Relaxed structures from a DFT study of these cases:
- Fe on Ga's site with added H near the interface of amorphous SiO2 on amorphous InGaZnO4 (model 2)
- Fe on Ga's site near the interface of amorphous SiO2 on amorphous InGaZnO4 (model 2)

They can include metastable forms and reference structures, such as a clean host or a free molecule. Learned potentials proposed many of the starting structures, and made any amorphous part.

A periodic cell (FeGa19HIn20O150Si35Zn20, charge +3, net moment 1 μB), relaxed in r2SCAN:
246
Lattice="11 0 0 0 11 0 0 0 26.7144" pbc="T T T"
O 1.301 6.978 0.061
In 0.018 9.078 0.095
Zn 8.947 1.131 0.22
O 6.946 1.346 0.187
O 3.575 9.112 0.155
Zn 10.658 3.413 0.562
O 7.213 3.848 0.552
O 6.699 6.836 0.702
O 6.824 9.403 0.913
Zn 5.846 0.034 0.96
Ga 2.557 10.545 1.11
O 9.714 10.568 1.075
Zn 2.767 7.649 1.246
O 9.89 7.857 1.38
Zn 2.304 2.622 1.637
Zn 0.006 6.27 1.65
O 3.962 6.273 1.729
O 9.498 2.367 1.788
O 1.498 9.164 1.819
O 4.212 0.062 1.857
O 0.927 4.152 1.925
O 9.117 5.36 2.022
O 1.583 0.891 2.119
In 8.524 9.171 2.271
Zn 10.545 0.771 2.477
In 7.933 3.475 2.624
In 5.768 6.669 2.565
O 3.353 3.333 3.043
O 1.342 6.755 3.03
In 2.853 5.324 3.245
O 7.485 7.681 3.417
O 6.596 2.09 3.452
Ga 4.548 10.247 3.523
O 8.998 10.836 3.544
O 6.838 5.126 3.616
Ga 1.533 8.515 3.631
Ga 8.649 6.083 3.736
O 3.474 8.755 3.727
O 6.373 10.222 3.746
In 0.177 3.618 3.795
Zn 4.754 2.416 3.929
Zn 1.907 0.748 4.14
O 0.202 1.635 4.282
O 9.271 4.095 4.386
O 4.474 6.285 4.423
O 3.813 0.642 4.509
Ga 7.297 0.704 4.464
O 0.855 9.98 4.607
O 9.807 6.918 4.841
O 1.592 4.644 5.144
Zn 6.918 8.697 5.096
Zn 10.053 0.023 5.19
Ga 5.81 5.2 5.269
Ga 3.725 7.761 5.441
O 4.655 3.664 5.593
O 1.793 7.789 5.583
O 8.637 1.325 5.654
O 5.021 9.085 5.94
O 6.651 6.81 6.118
O 8.36 9.606 6.072
O 6.176 0.918 6.217
Ga 2.85 3.662 6.182
In 0.255 6.327 6.161
O 7.152 4.298 6.318
In 9.122 3.248 6.395
O 2.533 1.841 6.507
Ga 1.109 9.458 6.465
In 4.245 0.151 6.552
Zn 6.165 2.727 6.933
O 0.015 10.987 6.895
O 3.978 6.746 7.035
O 9.614 5.24 7.236
Ga 7.874 5.883 7.157
Zn 7.839 0.407 7.347
O 2.677 9.936 7.321
Ga 0.934 1.466 7.437
O 10.932 2.991 7.452
Zn 5.569 7.828 7.468
O 10.888 8.354 7.494
Ga 9.067 8.841 7.564
O 2.896 4.183 7.948
O 7.986 2.322 8.096
O 1.059 6.117 8.228
Ga 2.947 6.045 8.342
O 8.248 7.355 8.341
O 4.422 0.729 8.684
O 5.455 3.163 8.696
Zn 0.031 4.474 8.732
Zn 3.259 2.442 8.824
O 8.364 10.105 8.762
O 7.064 5.294 8.955
O 5.41 8.797 9.048
O 1.601 1.41 9.168
In 3.537 9.764 9.22
Fe 5.538 4.702 9.257
Ga 0.658 7.847 9.258
O 2.615 7.726 9.568
Ga 8.456 2.711 9.823
O 4.311 5.789 9.769
Ga 8.769 6.216 9.822
O 0.551 9.618 10.017
Zn 9.809 10.513 10.019
O 9.357 4.411 10.145
O 9.789 1.481 10.238
O 10.326 7.129 10.284
In 6.955 8.905 10.395
Ga 0.523 1.976 10.524
In 5.104 1.267 10.681
O 3.867 2.96 10.702
O 0.91 3.816 10.73
O 7.184 2.248 11.115
O 3.514 10.648 11.127
O 7.81 7.025 11.183
Ga 3.655 7.143 11.161
O 6.102 10.591 11.396
O 8.703 9.686 11.498
Ga 2.582 3.919 11.586
H 5.058 4.338 11.746
In 1.543 10.162 11.773
Zn 10.472 4.68 11.938
O 5.279 7.853 11.867
O 0.926 1.161 12.095
O 2.893 5.701 12.088
In 9.642 7.954 12.324
O 2.673 8.297 12.302
In 7.681 0.414 12.41
O 5.453 4.616 12.589
Zn 6.941 3.319 12.894
O 10.757 6.3 12.865
In 6.681 6.445 12.878
In 4.327 9.593 12.911
Zn 1.473 6.974 13.212
O 2.56 3.438 13.337
O 0.257 9.122 13.263
O 6.142 1.697 13.449
O 8.111 4.786 13.428
O 10.32 3.489 13.597
O 9.088 0.768 13.757
O 2.42 10.486 13.811
In 0.935 2.131 13.915
O 8.128 7.656 13.869
In 3.669 5.035 14.128
O 5.536 10.404 14.313
O 5.319 6.375 14.487
Si 1.108 9.838 14.491
Si 9.159 4.148 14.556
Si 5.574 0.941 14.798
O 0.192 0.08 15.023
O 2.313 6.464 14.982
Si 9.545 0.057 15.114
O 4.138 1.576 15.207
O 8.173 3.084 15.3
O 8.925 9.599 15.319
Si 8.164 8.191 15.413
O 1.643 2.555 15.717
O 4.013 8.314 15.68
O 1.382 8.806 15.683
O 9.8 5.033 15.753
Si 5.303 7.337 15.817
O 6.627 8.22 15.93
O 6.596 1.17 16.043
Si 2.523 7.716 16.026
Si 3.165 2.467 16.136
O 3.899 4.027 16.11
O 9.215 0.933 16.41
Si 7.962 1.941 16.446
O 8.961 7.315 16.482
O 5.067 6.278 17.014
Si 9.386 5.886 17.088
Si 4.634 4.776 17.422
O 2.482 7.441 17.598
O 3.159 1.984 17.657
O 5.91 3.91 17.808
O 8.017 2.535 17.933
O 8.164 5.183 17.878
O 10.551 6.142 18.169
O 0.743 0.781 18.401
Si 7.382 3.906 18.485
O 3.623 4.798 18.65
Si 2.018 1.766 18.784
Si 2.556 7.883 19.163
O 1.392 3.17 19.277
O 9.867 9.769 19.261
O 2.958 9.43 19.389
Si 10.856 0.049 19.564
Si 10.847 6.524 19.729
O 1.128 7.496 19.787
O 2.909 1.052 19.936
O 3.656 7.03 19.964
O 7.346 3.881 20.09
Si 3.782 5.44 20.143
O 9.921 1.125 20.364
O 9.686 7.412 20.445
O 0.097 5.122 20.523
Si 2.563 10.573 20.481
Si 9.3 8.977 20.607
O 0.966 10.504 20.625
Si 1.248 3.984 20.666
O 5.231 5.22 20.752
O 2.633 4.751 21.034
O 7.71 9.025 20.982
Si 6.497 4.45 21.35
Si 9.393 0.574 21.803
O 0.994 2.869 21.816
O 9.829 9.963 21.85
O 7.772 0.512 21.935
O 3.217 10.426 21.926
O 7.391 5.493 22.174
Si 7.255 9.979 22.239
O 5.926 3.254 22.279
O 5.669 9.818 22.35
O 10.032 1.506 22.959
Si 4.402 10.571 22.983
Si 0.456 2.245 23.185
O 4.87 1.073 23.345
O 9.626 4.938 23.415
O 8.893 7.364 23.394
Si 8.275 5.854 23.465
Si 5.325 2.589 23.597
O 7.852 9.681 23.739
O 1.371 1.176 24.03
O 3.964 3.314 24.189
O 0.476 3.439 24.281
O 3.864 9.883 24.346
O 0.932 5.986 24.378
Si 8.893 8.631 24.395
Si 10.775 4.858 24.514
O 6.447 2.736 24.781
O 7.489 5.587 24.829
O 3.17 7.337 24.946
O 10.312 9.189 24.894
O 5.589 8.309 25.449
Si 4.009 8.665 25.371
Si 2.06 6.293 25.49
Si 1.169 1.216 25.64
Si 3.463 3.446 25.708
O 8.198 8.104 25.807
O 2.778 4.885 25.963
O 10.204 4.885 26.073
O 10.736 1.746 26.196
O 2.343 2.312 26.261
O 1.502 10.765 26.285
Si 6.332 2.799 26.392
Si 6.759 8.196 26.524
O 4.728 3.071 26.703
In 8.28 5.627 26.702

A periodic cell (FeGa19HIn20O150Si35Zn20, charge +4), relaxed in r2SCAN:
246
Lattice="11 0 0 0 11 0 0 0 26.7144" pbc="T T T"
O 1.303 6.978 0.11
In 0.018 9.136 0.13
Zn 9.01 1.204 0.231
O 6.994 1.375 0.184
O 3.638 9.149 0.19
O 7.278 3.849 0.533
Zn 10.744 3.495 0.558
O 6.609 6.811 0.704
Zn 5.862 0.061 0.899
O 6.819 9.417 0.879
O 9.754 10.626 1.028
Zn 2.82 7.681 1.203
Ga 2.592 10.574 1.161
O 9.94 7.963 1.504
Zn 2.429 2.596 1.702
Zn 0.028 6.362 1.681
O 9.617 2.451 1.835
O 3.885 6.265 1.779
O 4.264 0.107 1.863
O 1.051 4.164 1.947
O 1.593 9.143 1.866
O 9.163 5.414 1.991
O 1.653 0.895 2.208
In 8.512 9.3 2.246
Zn 10.586 0.755 2.486
In 7.969 3.479 2.626
In 5.708 6.661 2.593
O 3.429 3.317 3.149
In 2.789 5.298 3.272
O 1.202 6.739 3.254
O 7.473 7.723 3.317
O 6.667 2.093 3.48
Ga 4.603 10.267 3.502
O 8.977 10.903 3.533
O 6.86 5.133 3.594
Ga 8.584 6.176 3.598
In 0.141 3.524 3.701
Ga 1.664 8.524 3.668
O 3.602 8.734 3.795
O 6.408 10.228 3.803
Zn 4.843 2.385 4.023
Zn 1.997 0.84 4.303
O 0.217 1.592 4.332
O 9.299 4.061 4.37
Ga 7.417 0.709 4.461
O 4.478 6.212 4.457
O 3.926 0.599 4.588
O 0.932 9.955 4.661
O 9.49 6.763 5.111
Zn 6.953 8.698 5.062
O 1.623 4.587 5.151
Zn 10.119 10.984 5.185
Ga 5.872 5.18 5.309
Ga 3.859 7.695 5.536
O 1.935 7.745 5.628
O 8.741 1.323 5.715
O 4.763 3.624 5.719
In 0.429 6.262 6.009
O 6.723 6.821 5.959
O 8.463 9.596 5.95
O 5.164 8.975 6.103
Ga 2.912 3.598 6.168
O 6.281 0.991 6.266
O 2.391 1.823 6.265
In 9.197 3.224 6.396
O 7.296 4.385 6.375
Ga 8.339 6.054 6.536
Ga 1.198 9.433 6.468
In 4.474 10.971 6.588
Zn 6.246 2.827 7.104
O 9.89 5.153 7.116
O 4.161 6.608 7.108
O 0.058 10.908 7.052
Zn 7.91 0.453 7.317
O 2.764 9.866 7.304
Ga 0.991 1.454 7.394
O 0.005 8.287 7.446
Ga 9.207 8.812 7.376
Zn 5.806 7.588 7.561
O 10.85 2.819 7.715
O 2.928 4.012 7.979
O 8.384 7.277 8.023
O 1.214 6.056 8.141
O 7.983 2.353 8.161
Ga 3.079 5.9 8.371
O 4.47 0.693 8.594
Zn 0.137 4.494 8.639
O 8.556 10.096 8.616
Zn 3.647 2.432 8.903
O 5.56 3.402 8.957
O 1.785 1.273 9.125
O 6.81 5.72 9.104
Ga 0.826 7.71 9.169
O 5.686 8.688 9.166
In 2.985 10.365 9.292
Zn 10.251 10.521 9.514
Ga 8.752 6.34 9.62
O 2.681 7.522 9.65
Ga 8.663 2.816 9.772
Fe 5.72 4.763 9.869
O 4.225 5.595 9.896
H 5.224 8.184 9.853
O 0.95 9.61 9.897
O 9.435 4.566 9.986
O 10.363 7.21 10.138
O 9.935 1.416 10.156
In 7.358 9.329 10.259
Ga 0.696 1.922 10.452
O 0.994 3.744 10.714
O 3.825 2.583 10.864
O 7.881 7.322 11
O 9.252 9.814 11.239
O 6.74 0.022 11.271
Ga 3.482 7.03 11.283
O 3.524 10.447 11.349
O 7.922 2.546 11.434
O 6.069 4.774 11.521
Ga 2.66 3.759 11.615
In 4.971 1.012 11.658
Zn 10.468 4.68 11.765
In 1.448 10.03 11.95
In 8.656 0.682 11.99
O 5.062 7.819 12.001
O 0.911 1.063 12.055
In 9.71 7.948 12.169
O 2.965 5.5 12.251
O 2.414 8.094 12.464
In 6.694 6.563 12.633
Zn 6.959 3.46 12.807
O 10.724 6.264 12.762
O 0.025 9.193 13.34
In 4.032 9.256 13.325
O 5.505 2.354 13.418
O 2.442 3.214 13.352
O 8.022 4.984 13.417
Zn 1.405 6.659 13.405
O 10.257 3.642 13.497
O 8.138 7.734 13.662
O 5.252 10.866 13.722
O 9.618 0.833 13.814
In 0.648 2.098 13.86
O 2.227 10.32 14.036
In 3.576 4.702 14.214
O 5.31 5.969 14.258
Si 9.09 4.29 14.456
Si 5.301 1.228 14.627
Si 0.904 9.621 14.661
O 8.143 3.099 15.066
O 2.264 6.082 15.134
O 8.466 9.772 15.144
Si 9.501 -0.001 15.219
Si 8.03 8.232 15.204
O 3.861 1.419 15.308
O 3.926 8.035 15.287
Si 5.229 7.014 15.522
O 1.24 8.331 15.546
O 6.448 8.032 15.568
O 0.026 10.6 15.579
O 1.356 2.378 15.707
O 9.667 5.117 15.723
O 6.452 1.333 15.758
Si 2.496 7.452 15.993
Si 2.859 2.308 16.195
O 3.661 3.837 16.191
Si 7.832 2.043 16.27
O 8.845 7.448 16.339
O 9.007 0.963 16.382
O 4.878 6.102 16.787
Si 9.182 6.005 17.016
Si 4.42 4.674 17.426
O 2.685 7.536 17.561
O 2.914 1.873 17.714
O 7.892 2.698 17.727
O 7.87 5.335 17.703
O 5.706 3.873 17.866
O 10.286 6.197 18.163
Si 7.232 4.004 18.394
O 0.559 0.764 18.508
O 3.446 4.876 18.657
Si 1.825 1.737 18.892
Si 2.53 7.918 19.15
O 1.264 3.183 19.314
O 2.91 9.459 19.418
O 9.706 9.771 19.371
O 1.034 7.52 19.558
Si 10.727 0.01 19.686
Si 10.746 6.562 19.692
O 7.309 3.961 19.997
O 3.536 7.044 20.046
O 2.732 1.065 20.052
Si 3.687 5.451 20.18
O 9.85 1.107 20.517
O 0.053 5.181 20.488
O 9.658 7.425 20.529
Si 2.466 10.55 20.549
Si 1.153 4.008 20.7
O 5.165 5.206 20.706
Si 9.213 8.966 20.735
O 0.873 10.4 20.675
O 2.565 4.727 21.075
O 7.636 8.993 21.129
Si 6.466 4.472 21.3
O 0.862 2.904 21.846
Si 9.337 0.556 21.96
O 9.767 9.942 21.974
O 3.16 10.388 21.971
O 7.718 0.492 22.097
O 7.379 5.502 22.122
O 5.93 3.27 22.244
Si 7.197 9.956 22.384
O 5.611 9.805 22.461
Si 4.341 10.602 23.023
O 10.003 1.491 23.098
O 4.806 1.12 23.296
Si 0.421 2.27 23.25
O 9.621 4.95 23.402
Si 8.245 5.836 23.438
O 8.849 7.353 23.409
Si 5.323 2.614 23.573
O 7.805 9.643 23.876
O 1.391 1.222 24.062
O 3.991 3.368 24.19
O 0.481 3.486 24.317
O 0.92 6.031 24.395
O 3.825 9.96 24.417
Si 10.761 4.901 24.517
Si 8.883 8.581 24.457
O 6.455 2.712 24.755
O 7.447 5.533 24.788
O 10.309 9.116 24.932
O 3.142 7.392 24.983
O 5.59 8.32 25.424
Si 4.014 8.705 25.389
Si 2.049 6.319 25.511
Si 1.223 1.254 25.68
Si 3.5 3.488 25.715
O 8.197 7.991 25.866
O 2.788 4.916 25.96
O 10.185 4.933 26.072
O 10.803 1.812 26.231
O 2.412 2.332 26.29
O 1.532 10.797 26.335
Si 6.373 2.819 26.369
Si 6.728 8.175 26.536
O 4.779 3.131 26.699
In 8.249 5.656 26.665

A periodic cell (FeGa19HIn20O150Si35Zn20, charge +4), relaxed in r2SCAN:
246
Lattice="11 0 0 0 11 0 0 0 26.7144" pbc="T T T"
In 0.002 9.017 0.014
In 8.406 5.786 0.052
O 3.545 9.041 0.125
Zn 9.017 1.169 0.181
O 6.994 1.464 0.172
Zn 10.751 3.516 0.546
O 7.253 3.955 0.536
O 6.7 6.884 0.7
Zn 5.852 0.134 0.832
O 6.76 9.458 0.87
Ga 2.557 10.494 1.037
O 9.712 10.543 0.967
Zn 2.678 7.552 1.179
O 9.736 7.809 1.257
Zn 2.372 2.534 1.627
O 3.929 6.208 1.671
O 4.222 0.07 1.752
O 9.612 2.42 1.84
O 1.459 9.161 1.785
O 1.048 4.078 1.962
O 1.599 0.833 2.104
O 9.102 5.317 2.074
In 8.466 9.217 2.199
Zn 10.72 6.565 2.298
Zn 10.574 0.69 2.381
In 5.709 6.63 2.53
In 7.898 3.431 2.552
O 3.427 3.244 3.037
O 1.464 6.824 2.985
In 2.791 5.203 3.119
O 6.635 2.024 3.425
O 7.451 7.645 3.373
Ga 4.575 10.259 3.397
O 8.98 10.788 3.535
O 6.758 5.07 3.633
Ga 1.653 8.587 3.587
In 0.001 3.526 3.657
O 3.555 8.746 3.691
O 6.371 10.183 3.738
Ga 8.486 6.011 3.751
Zn 4.821 2.369 3.946
Zn 1.942 0.758 4.096
O 0.246 1.622 4.331
Ga 7.39 0.638 4.398
O 9.139 4.007 4.395
O 4.419 6.221 4.394
O 10.022 6.769 4.409
O 3.84 0.602 4.463
O 0.933 9.967 4.612
O 1.529 4.596 5.03
Zn 6.886 8.679 5.032
Zn 10.143 0.079 5.112
Ga 5.73 5.17 5.305
Ga 3.752 7.683 5.416
O 4.618 3.616 5.597
O 1.845 7.764 5.609
O 8.648 1.249 5.686
Ga 2.78 3.618 6.041
In 0.308 6.292 5.998
O 6.7 6.808 6.015
O 5.009 8.997 5.966
O 6.181 0.868 6.202
O 8.233 9.454 6.191
In 9.105 3.182 6.396
In 4.297 0.018 6.46
O 2.537 1.797 6.504
O 7.08 4.329 6.46
Ga 1.096 9.422 6.459
Ga 7.993 5.891 6.941
O 10.988 10.912 6.904
Zn 6.211 2.641 6.975
O 9.69 5.25 6.957
O 4.104 6.61 7.026
Zn 7.845 0.268 7.305
O 2.667 9.946 7.32
Ga 0.903 1.382 7.405
O 10.883 2.898 7.473
Zn 5.636 7.792 7.465
O 10.826 8.292 7.454
Ga 9.003 8.706 7.642
O 2.598 4.134 7.839
O 7.935 2.282 8.08
O 1.091 6.18 8.166
Ga 2.959 6.015 8.279
O 5.091 3.39 8.404
O 8.142 7.074 8.389
Zn 3.284 2.288 8.462
Zn 0.591 4.317 8.542
O 4.504 0.715 8.636
O 8.343 9.97 8.835
O 5.441 8.785 9.038
O 1.65 1.435 9.128
Ga 0.678 7.846 9.212
In 3.547 9.729 9.192
O 2.657 7.732 9.548
Ga 8.439 2.645 9.807
Fe 5.144 4.275 9.775
O 3.875 5.494 9.882
Ga 8.87 6.159 9.899
O 0.596 9.624 9.975
Zn 9.823 10.486 10.021
O 9.83 1.47 10.184
O 9.24 4.362 10.225
O 6.51 4.843 10.305
O 10.347 7.181 10.267
Ga 0.553 1.994 10.476
In 6.946 8.836 10.461
In 5.166 1.115 10.627
O 0.984 3.852 10.632
O 4.211 3.168 10.829
O 7.126 1.941 10.922
O 3.527 10.708 11.062
O 7.875 7.005 11.224
Ga 3.619 7.143 11.163
Ga 2.622 4.111 11.523
O 8.732 9.698 11.526
O 6.055 10.433 11.561
O 5.296 7.732 11.791
In 1.564 10.176 11.751
Zn 10.452 4.666 11.918
O 0.924 1.167 12.043
O 2.856 5.812 12.238
H 5.128 3.924 12.294
O 2.724 8.379 12.281
In 7.696 0.422 12.38
In 9.641 7.966 12.365
O 10.772 6.299 12.834
In 6.684 6.39 12.895
In 4.386 9.597 12.887
O 5.431 4.494 13.022
O 2.629 3.435 13.213
Zn 1.451 7.07 13.279
O 0.325 9.084 13.292
O 6.159 1.646 13.485
O 10.387 3.507 13.606
O 8.168 4.84 13.563
Zn 6.914 3.34 13.689
O 9.036 0.82 13.786
O 2.433 10.559 13.776
In 1.037 2.136 13.854
O 8.094 7.697 13.866
In 3.62 5.096 14.206
O 5.492 10.362 14.402
O 5.282 6.547 14.47
Si 1.148 9.893 14.493
Si 9.286 4.189 14.607
Si 5.574 0.897 14.847
O 0.201 0.141 14.958
O 2.303 6.567 15.041
Si 9.557 0.085 15.103
O 4.166 1.595 15.242
O 8.216 3.114 15.331
O 8.983 9.606 15.31
Si 8.184 8.213 15.415
O 1.7 2.667 15.645
O 1.429 8.928 15.734
O 9.937 4.996 15.838
O 4.029 8.396 15.811
Si 5.325 7.423 15.85
O 6.674 8.271 15.997
O 6.624 1.196 16.06
Si 3.192 2.51 16.145
O 3.949 4.059 16.122
Si 2.535 7.806 16.105
O 9.248 0.94 16.425
O 9.013 7.29 16.421
Si 7.997 1.939 16.492
O 5.114 6.308 17.007
Si 9.448 5.907 17.116
Si 4.673 4.822 17.439
O 3.128 2.016 17.655
O 2.441 7.502 17.667
O 5.943 3.947 17.831
O 8.213 5.199 17.878
O 8.046 2.558 17.96
O 10.583 6.214 18.207
O 0.723 0.82 18.393
Si 7.418 3.941 18.508
O 3.627 4.846 18.636
Si 1.99 1.812 18.785
Si 2.544 7.934 19.233
O 9.855 9.801 19.245
O 1.361 3.222 19.257
O 2.956 9.476 19.464
Si 10.831 0.09 19.552
Si 10.849 6.574 19.777
O 2.877 1.11 19.944
O 1.121 7.555 19.876
O 3.651 7.06 19.998
O 7.39 3.929 20.111
Si 3.778 5.467 20.141
O 9.884 1.164 20.34
O 9.657 7.45 20.456
Si 2.536 10.641 20.52
O 0.089 5.163 20.552
Si 9.271 9.017 20.587
O 0.933 10.562 20.631
Si 1.237 4.016 20.663
O 5.238 5.23 20.712
O 7.678 9.083 20.946
O 2.632 4.764 21.023
Si 6.485 4.467 21.348
Si 9.366 0.622 21.785
O 0.983 2.878 21.788
O 9.798 10.005 21.832
O 7.744 0.565 21.908
O 3.165 10.538 21.979
O 5.904 3.251 22.24
O 7.319 5.512 22.227
Si 7.206 10.037 22.196
O 5.62 9.888 22.304
O 10.02 1.532 22.945
Si 4.381 10.637 23.006
Si 0.449 2.268 23.166
O 4.887 1.114 23.409
O 9.593 4.973 23.391
O 8.826 7.406 23.362
Si 8.249 5.885 23.475
Si 5.325 2.645 23.596
O 7.806 9.727 23.694
O 1.372 1.213 24.012
O 3.97 3.385 24.171
O 0.455 3.468 24.246
O 0.913 6.012 24.265
Si 8.849 8.681 24.355
O 3.872 9.933 24.367
Si 10.764 4.889 24.475
O 6.469 2.841 24.754
O 3.192 7.348 24.791
O 10.286 9.209 24.814
O 7.539 5.645 24.893
Si 3.993 8.656 25.326
Si 2.038 6.366 25.367
O 5.572 8.3 25.403
Si 1.201 1.256 25.625
Si 3.466 3.53 25.689
O 8.161 8.179 25.775
O 2.729 4.952 25.909
O 10.218 4.917 26.034
O 10.788 1.814 26.211
O 2.387 2.347 26.242
O 1.512 10.788 26.239
Si 6.364 2.922 26.364
Si 6.72 8.23 26.499
O 1.288 7.141 26.588
O 4.755 3.187 26.676

A periodic cell (FeGa19HIn20O150Si35Zn20, charge +4), relaxed in r2SCAN:
246
Lattice="11 0 0 0 11 0 0 0 26.7144" pbc="T T T"
In 8.388 5.754 0.048
In 0.025 9.039 0.062
Zn 9.034 1.181 0.215
O 7.006 1.452 0.19
O 3.553 9.036 0.177
O 7.264 3.941 0.548
Zn 10.765 3.522 0.585
O 6.722 6.878 0.746
Zn 5.879 0.127 0.878
O 6.803 9.456 0.906
O 9.741 10.567 1.021
Ga 2.579 10.509 1.089
Zn 2.683 7.562 1.24
O 9.778 7.856 1.334
Zn 2.39 2.553 1.663
O 3.956 6.223 1.705
O 4.251 0.06 1.794
O 9.607 2.429 1.842
O 1.47 9.183 1.833
O 1.059 4.094 2.005
O 9.107 5.346 2.094
O 1.633 0.851 2.155
Zn 10.747 6.544 2.297
In 8.484 9.228 2.262
Zn 10.591 0.729 2.434
In 7.922 3.449 2.572
In 5.736 6.639 2.577
O 1.495 6.837 2.972
O 3.46 3.262 3.061
In 2.827 5.218 3.169
O 6.655 2.036 3.429
O 7.479 7.646 3.449
Ga 4.598 10.255 3.45
Ga 1.647 8.598 3.641
O 9.008 10.822 3.556
In 0.061 3.576 3.738
O 6.786 5.072 3.66
O 3.561 8.745 3.706
Ga 8.524 6.009 3.812
O 6.405 10.192 3.763
Zn 4.846 2.371 3.979
Zn 1.96 0.807 4.181
O 0.222 1.631 4.307
Ga 7.408 0.658 4.406
O 9.177 4.048 4.423
O 4.441 6.22 4.427
O 3.871 0.613 4.488
O 10.077 6.743 4.466
O 0.952 10.011 4.653
O 1.572 4.607 5.102
Zn 6.9 8.683 5.094
Zn 10.152 0.085 5.161
Ga 5.761 5.155 5.321
Ga 3.741 7.702 5.426
O 4.667 3.591 5.649
O 1.826 7.785 5.583
O 8.655 1.278 5.691
O 5.016 9.038 5.959
Ga 2.824 3.597 6.112
In 0.303 6.295 6.093
O 6.667 6.775 6.107
O 8.298 9.526 6.155
O 6.171 0.918 6.262
O 2.481 1.778 6.435
In 9.085 3.213 6.403
In 4.27 0.097 6.517
O 7.096 4.278 6.46
Ga 1.134 9.455 6.494
O 4.011 6.684 7.042
O 0.011 10.942 6.951
Zn 6.149 2.683 7.092
O 9.6 5.269 7.142
Ga 7.822 5.847 7.211
Zn 7.842 0.311 7.299
Ga 0.915 1.445 7.444
Zn 5.563 7.822 7.447
O 2.708 9.925 7.36
O 10.895 2.966 7.471
O 10.901 8.296 7.48
Ga 9.09 8.792 7.6
O 2.919 4.09 7.89
O 7.97 2.245 8.103
O 1.098 6.071 8.193
Ga 2.98 5.931 8.318
O 8.242 7.29 8.371
O 4.472 0.75 8.687
Zn 10.996 4.49 8.67
Zn 3.299 2.402 8.762
O 8.39 10.049 8.818
O 5.677 3.227 8.959
O 5.444 8.717 9.083
O 1.655 1.415 9.159
O 6.706 5.51 9.198
Ga 0.699 7.801 9.246
In 3.579 9.727 9.236
H 6.308 6.387 9.317
O 2.64 7.704 9.584
Ga 8.487 2.623 9.813
O 4.16 5.682 9.833
Ga 8.775 6.192 9.855
Fe 5.362 4.421 10.038
O 0.557 9.568 10.038
O 9.318 4.381 10.089
Zn 9.851 10.53 10.053
O 9.883 1.482 10.155
O 10.369 7.064 10.264
In 7.064 8.977 10.336
Ga 0.587 2.001 10.508
In 5.153 1.234 10.666
O 3.996 3.101 10.655
O 0.972 3.836 10.743
O 7.252 2.081 11.11
O 3.53 10.676 11.12
Ga 3.649 7.117 11.19
O 7.867 7.113 11.17
O 6.083 10.523 11.41
Ga 2.652 3.99 11.587
O 5.928 4.643 11.626
O 8.749 9.731 11.555
In 1.562 10.16 11.768
Zn 10.542 4.688 11.92
O 5.273 7.809 11.899
O 0.912 1.146 12.079
O 2.952 5.707 12.234
In 9.673 7.961 12.298
O 2.686 8.316 12.301
In 7.581 0.308 12.557
Zn 6.977 3.308 12.716
O 10.785 6.305 12.844
In 6.704 6.423 12.797
In 4.353 9.581 12.914
O 2.588 3.361 13.296
Zn 1.444 7.081 13.254
O 0.303 9.079 13.304
O 6.025 1.839 13.422
O 8.055 4.742 13.418
O 10.319 3.516 13.577
O 9.031 0.817 13.799
O 8.188 7.562 13.825
O 2.424 10.517 13.806
In 0.902 2.115 13.893
O 5.646 10.495 14.211
In 3.391 4.996 14.298
O 5.261 6.124 14.354
Si 9.147 4.155 14.546
Si 1.123 9.87 14.507
Si 5.55 1.021 14.774
O 0.151 0.089 15
Si 9.501 0.045 15.123
O 2.141 6.477 15.082
O 4.076 1.499 15.235
O 8.86 9.581 15.224
O 8.243 3.072 15.337
Si 8.153 8.143 15.347
O 4.013 8.196 15.469
Si 5.276 7.177 15.644
O 1.62 2.587 15.685
O 9.766 5.106 15.703
O 6.574 8.095 15.721
O 1.435 8.901 15.74
O 6.565 1.248 16.015
Si 2.529 7.757 16.046
Si 3.117 2.404 16.165
O 3.863 3.956 16.156
O 9.155 0.857 16.454
Si 7.962 1.941 16.468
O 8.91 7.354 16.507
O 5.036 6.205 16.901
Si 9.352 5.908 17.074
Si 4.613 4.741 17.442
O 2.624 7.557 17.616
O 3.094 1.916 17.675
O 8.132 5.174 17.837
O 5.882 3.894 17.869
O 8.003 2.53 17.956
O 10.516 6.151 18.157
O 0.703 0.776 18.433
Si 7.377 3.908 18.504
O 3.587 4.85 18.647
Si 1.969 1.762 18.827
Si 2.577 7.932 19.204
O 1.364 3.188 19.273
O 9.826 9.778 19.284
O 2.98 9.466 19.485
Si 10.821 0.045 19.598
Si 10.836 6.549 19.712
O 1.107 7.538 19.712
O 2.852 1.086 20.003
O 3.625 7.042 20.03
O 7.382 3.919 20.108
Si 3.767 5.45 20.161
O 9.9 1.13 20.398
O 9.675 7.422 20.449
O 0.111 5.16 20.515
Si 9.266 8.98 20.627
Si 2.534 10.604 20.561
Si 1.234 3.996 20.671
O 5.235 5.219 20.712
O 0.933 10.491 20.655
O 2.635 4.729 21.046
O 7.678 9.036 21.006
Si 6.491 4.465 21.353
Si 9.377 0.583 21.839
O 0.954 2.877 21.807
O 9.801 9.963 21.874
O 7.756 0.529 21.957
O 3.164 10.489 22.019
O 7.342 5.511 22.217
Si 7.213 10.004 22.25
O 5.911 3.26 22.261
O 5.625 9.869 22.354
O 10.034 1.497 22.996
Si 4.383 10.625 23.042
Si 0.453 2.261 23.198
O 4.87 1.12 23.402
O 9.608 4.965 23.411
O 8.851 7.392 23.392
Si 8.259 5.874 23.482
Si 5.326 2.643 23.611
O 7.809 9.698 23.75
O 1.394 1.219 24.045
O 3.978 3.391 24.196
O 0.468 3.469 24.27
O 0.924 6.016 24.307
Si 8.867 8.659 24.396
O 3.893 9.943 24.424
Si 10.775 4.889 24.501
O 6.471 2.817 24.77
O 3.203 7.357 24.834
O 7.527 5.624 24.886
O 10.295 9.204 24.864
Si 2.049 6.373 25.41
Si 4.008 8.659 25.376
O 5.588 8.303 25.459
Si 1.222 1.264 25.66
Si 3.481 3.537 25.717
O 8.185 8.131 25.814
O 2.746 4.959 25.944
O 10.222 4.916 26.059
O 10.809 1.822 26.24
O 2.402 2.358 26.276
O 1.537 10.8 26.283
Si 6.374 2.905 26.381
Si 6.747 8.223 26.544
O 1.3 7.145 26.634
O 4.77 3.187 26.699
